Relaxed surfaces of Au2Ta (I4/mmm)

Miller indices refer to the conventional cell with roughly a = 3.4 Å, c = 8.8 Å. A slab's termination, or an adsorbate's site, needn't be the most stable one. Unless it was free, the lattice is the bulk crystal's, which may come from another functional.

A (110) slab (12 Au and 6 Ta atoms), relaxed in r2SCAN with the first 6 atoms held:
18
Lattice="4.8314 0 0 -2.4157 4.444 0 0 0 26.9784" pbc="T T F"
Ta 0 0 12.281
Au 2.416 1.499 12.281
Au 0 2.945 12.281
Ta 2.416 0 14.697
Au 0 1.499 14.697
Au 2.416 2.945 14.697
Au 2.416 1.504 7.22
Au 0 2.94 7.22
Ta 0 0 7.642
Ta 2.416 0 9.615
Au 0 1.523 9.911
Au 2.416 2.921 9.911
Au 2.416 1.523 17.068
Au 0 2.921 17.068
Ta 0 0 17.364
Ta 2.416 0 19.336
Au 0 1.504 19.758
Au 2.416 2.94 19.758

A (001) slab (6 Au and 3 Ta atoms), relaxed in r2SCAN:
9
Lattice="3.4163 0 0 0 3.4163 0 0 0 26.7866" pbc="T T F"
Au 0 0 7.452
Ta 1.708 1.708 8.906
Au 0 0 10.46
Au 1.708 1.708 11.906
Ta 0 0 13.393
Au 1.708 1.708 14.88
Au 0 0 16.327
Ta 1.708 1.708 17.881
Au 0 0 19.334

A (211) slab (40 Au and 20 Ta atoms), relaxed in r2SCAN with the first 26 atoms held:
60
Lattice="5.0581 0 0 -1.864 13.62 0 0 0 29.9573" pbc="T T F"
Au 0.164 0.94 11.967
Au 1.761 7.75 11.967
Ta 2.751 2.255 12.466
Ta -0.71 9.065 12.466
Au 0.28 3.57 12.965
Au 1.877 10.38 12.965
Au 2.914 4.909 13.473
Au -0.547 11.719 13.473
Ta 0.443 6.224 13.972
Ta 2.041 13.034 13.972
Au 1.434 0.729 14.471
Au 3.031 7.539 14.471
Au 4.068 2.067 14.979
Au 0.607 8.877 14.979
Ta 1.597 3.382 15.477
Ta 3.194 10.192 15.477
Au 4.184 4.697 15.976
Au 0.723 11.507 15.976
Au 1.761 6.036 16.484
Au -1.7 12.846 16.484
Ta 2.751 0.541 16.983
Ta -0.71 7.351 16.983
Au 0.28 1.856 17.482
Au 1.877 8.666 17.482
Au 2.914 3.195 17.99
Au -0.547 10.005 17.99
Au 0.417 2.339 7.416
Ta 3.066 3.475 7.998
Au 0.559 4.997 8.113
Ta -0.75 11.039 8.494
Au 1.862 12.221 8.548
Au 3.133 6.225 8.632
Au 1.305 0.029 8.862
Ta 3.819 1.283 9.421
Ta 0.718 7.369 9.393
Au 3.3 8.822 9.618
Au 1.397 2.564 10.078
Au 0.896 10.154 10.346
Au 4.023 3.891 10.523
Ta 1.534 5.232 10.871
Ta 3.431 11.582 10.881
Au 0.84 13.107 11.415
Au 4.144 6.474 11.479
Ta 1.955 11.383 18.625
Ta 0.426 4.304 18.856
Au 3.032 5.736 18.979
Au -0.54 12.718 18.953
Au 0.649 7.073 19.408
Au 3.982 0.553 19.516
Ta 3.31 8.391 19.932
Ta 1.59 1.872 20.081
Au 0.913 9.604 20.662
Au 3.508 10.89 21.132
Ta 1.095 12.253 21.07
Au 4.229 2.758 21.171
Ta -0.638 5.431 21.298
Au 1.806 4.117 21.498
Au 0.605 -0.001 21.797
Au 1.937 6.818 21.923
Au -0.657 7.982 22.34
